Relaxed structures from a DFT study of Al substituting for Ni at the (101) twin boundary in MnP-type NiSi

They can include metastable forms and reference structures, such as a clean host or a free molecule. Learned potentials proposed many of the starting structures, and made any amorphous part.

A slab (AlNi111Si112), relaxed in r2SCAN with the first 40 atoms held:
224
Lattice="6.6893 7.5588 0 -6.6893 7.5588 0 0 0 38.27" pbc="T T F"
Ni -0.835 4.032 16.086
Ni -0.835 11.591 16.086
Ni 2.51 3.987 16.232
Si -2.513 5.596 16.167
Si 0.843 5.596 16.166
Si 4.176 5.596 16.167
Ni 2.51 11.546 16.232
Si 0.843 13.155 16.166
Ni -5.717 7.916 16.297
Ni -2.641 7.917 16.297
Ni 0.972 7.916 16.297
Ni 4.048 7.916 16.297
Ni -2.233 2.606 17.647
Ni 0.563 2.605 17.648
Ni -2.233 10.165 17.647
Ni 0.563 10.163 17.648
Si -0.835 8.24 17.679
Si 5.854 8.24 17.679
Si -4.179 8.942 17.774
Si 2.51 8.942 17.774
Si -4.178 5.164 18.203
Si 2.511 5.164 18.203
Si -0.835 4.461 18.295
Ni -2.232 6.383 18.331
Ni 0.562 6.382 18.329
Ni 4.457 6.383 18.331
Si -0.835 12.02 18.295
Ni 0.562 13.941 18.329
Ni -2.638 4.144 19.686
Ni 0.971 4.143 19.681
Ni -2.638 11.704 19.686
Ni 0.971 11.702 19.681
Si 0.845 1.825 19.814
Ni -4.18 7.777 19.752
Ni 2.509 7.777 19.752
Si -2.514 9.383 19.81
Si 0.845 9.383 19.814
Si 4.175 9.383 19.81
Ni -0.833 7.823 19.89
Ni 5.856 7.823 19.89
Al -0.827 11.108 6.085
Ni -0.837 3.445 6.476
Ni 2.529 3.473 6.517
Si -4.132 5.67 6.505
Si -0.841 5.7 6.534
Si 2.466 5.686 6.511
Ni -2.543 7.259 6.548
Ni 0.858 7.26 6.546
Ni 2.489 11.019 6.515
Si -0.829 13.489 6.484
Ni -5.707 7.304 6.564
Ni 4.053 7.309 6.565
Si -0.831 1.225 7.062
Si -0.84 8.774 7.079
Si 2.456 8.849 7.142
Si -4.127 8.861 7.133
Si -2.501 3.137 7.872
Si 0.83 3.139 7.871
Si -2.5 10.712 7.923
Si 0.833 10.708 7.926
Si -2.485 6.258 8.537
Si 0.812 6.257 8.536
Si 4.168 6.259 8.52
Si 0.858 13.817 8.52
Ni -0.832 12.279 8.685
Ni 0.825 0.965 8.783
Ni -4.16 4.713 8.752
Ni -0.836 4.688 8.751
Ni 2.492 4.718 8.75
Ni -2.454 8.537 8.796
Ni 0.78 8.535 8.797
Ni 4.199 8.524 8.785
Ni -4.16 6.916 10.143
Ni 2.488 6.915 10.142
Ni 5.855 6.901 10.134
Ni -2.506 3.194 10.173
Ni 0.835 3.196 10.172
Ni -0.836 6.917 10.16
Ni -2.51 10.776 10.195
Ni 0.839 10.774 10.197
Si -0.834 1.604 10.321
Si -4.178 9.174 10.289
Si 2.506 9.173 10.288
Si -0.838 9.18 10.366
Si -4.166 4.717 10.986
Si -0.834 4.704 10.987
Si 2.5 4.718 10.986
Si -0.834 12.275 10.962
Si -5.847 6.639 11.692
Si -2.501 6.628 11.712
Si 0.831 6.629 11.712
Si 4.178 6.64 11.692
Si 0.836 2.17 12.281
Si -2.51 9.731 12.298
Si 0.841 9.73 12.298
Si 4.186 9.726 12.282
Ni -4.178 8.154 12.444
Ni 2.509 8.153 12.443
Ni 5.857 8.142 12.482
Ni -0.834 8.151 12.501
Ni -2.509 11.99 12.54
Ni 0.843 11.989 12.54
Ni -2.509 4.423 12.555
Ni 0.842 4.425 12.555
Ni -0.836 2.786 13.849
Ni -0.836 10.345 13.854
Ni -4.183 10.383 13.855
Ni 2.512 10.383 13.855
Ni -5.859 6.64 13.967
Ni -2.504 6.642 13.979
Ni 0.831 6.642 13.979
Ni 4.188 6.64 13.966
Si -0.835 5.076 14.113
Si -0.835 12.633 14.108
Si -4.182 5.074 14.171
Si 2.512 5.074 14.171
Si -4.181 8.179 14.672
Si 2.511 8.178 14.672
Si -0.835 8.146 14.807
Si 5.854 8.143 14.794
Si 0.832 2.52 15.405
Si -2.508 10.081 15.406
Si 0.837 10.082 15.407
Si 4.185 10.079 15.404
Si -2.505 6.311 20.572
Si 0.833 6.307 20.57
Si 4.184 6.311 20.572
Si 0.834 13.866 20.57
Si -0.834 4.372 21.179
Si -0.834 11.931 21.179
Si 2.508 4.409 21.303
Si 2.508 11.967 21.303
Si -4.18 8.863 21.81
Si 2.509 8.863 21.81
Si -0.835 1.306 21.868
Si -0.835 8.865 21.868
Ni -2.504 2.869 22.01
Ni 0.832 2.871 22.005
Ni -2.504 10.428 22.01
Ni 0.832 10.43 22.005
Ni -4.183 6.613 22.124
Ni -0.834 6.577 22.129
Ni 2.506 6.613 22.124
Ni -0.834 14.136 22.129
Ni -5.845 8.219 23.444
Ni -2.512 8.217 23.439
Ni 0.844 8.219 23.444
Ni 4.177 8.217 23.439
Ni -0.828 4.378 23.49
Ni 2.505 4.378 23.532
Ni -0.828 11.937 23.49
Ni 2.505 11.937 23.532
Si -2.505 5.951 23.669
Si 0.837 5.967 23.692
Si 4.184 5.951 23.669
Si 0.837 13.526 23.692
Si -2.506 2.861 24.276
Si 0.835 2.862 24.275
Si -2.506 10.42 24.276
Si 0.834 10.421 24.274
Si -0.828 0.94 25.006
Si -4.185 8.504 25.012
Si -0.828 8.498 25.006
Si 2.504 8.504 25.011
Si -4.188 5.414 25.646
Si -0.829 5.406 25.633
Si 2.501 5.415 25.647
Si -0.829 12.965 25.633
Ni -0.837 3.152 25.839
Ni 2.509 3.155 25.845
Ni -5.855 6.989 25.839
Ni -2.508 6.995 25.759
Ni 0.834 6.989 25.839
Ni 4.182 6.995 25.759
Ni -0.837 10.71 25.839
Ni 2.509 10.714 25.844
Ni -2.505 4.742 27.179
Ni 4.184 4.741 27.179
Ni 0.837 4.795 27.215
Ni 0.837 12.354 27.215
Ni -4.193 8.474 27.278
Ni -0.82 8.474 27.277
Ni 2.496 8.473 27.277
Ni 5.869 8.474 27.277
Si 0.837 2.509 27.407
Si -2.507 10.058 27.445
Si 0.837 10.068 27.407
Si 4.182 10.058 27.444
Si -2.506 6.925 27.983
Si 4.183 6.925 27.982
Si -5.852 6.982 28.2
Si 0.837 6.982 28.2
Si -4.161 5.04 28.791
Si -0.852 5.04 28.792
Si 2.528 5.039 28.791
Si -0.852 12.598 28.792
Si -0.847 1.983 29.343
Si -4.171 9.541 29.35
Si -0.846 9.542 29.344
Si 2.519 9.541 29.348
Ni 0.837 3.506 29.45
Ni 0.838 11.065 29.45
Ni -2.508 3.544 29.618
Ni -2.508 11.103 29.619
Ni -3.929 7.232 29.695
Ni -1.085 7.233 29.695
Ni 2.76 7.232 29.694
Ni 5.605 7.234 29.694
Ni -0.413 5.071 30.997
Ni 2.09 5.072 30.995
Si -2.506 5.746 30.987
Si 4.183 5.748 30.987
Ni -0.413 12.63 30.997
Ni 2.089 12.631 30.996
Si -5.852 7.019 31.052
Si 0.837 7.019 31.052
Si -2.505 8.932 31.167
Si 4.185 8.932 31.167
Ni -0.339 1.405 31.418
Ni -4.668 8.956 31.429
Ni -0.34 8.962 31.421
Ni 2.021 8.957 31.427
Si 0.845 3.301 31.797
Si 0.843 10.86 31.797
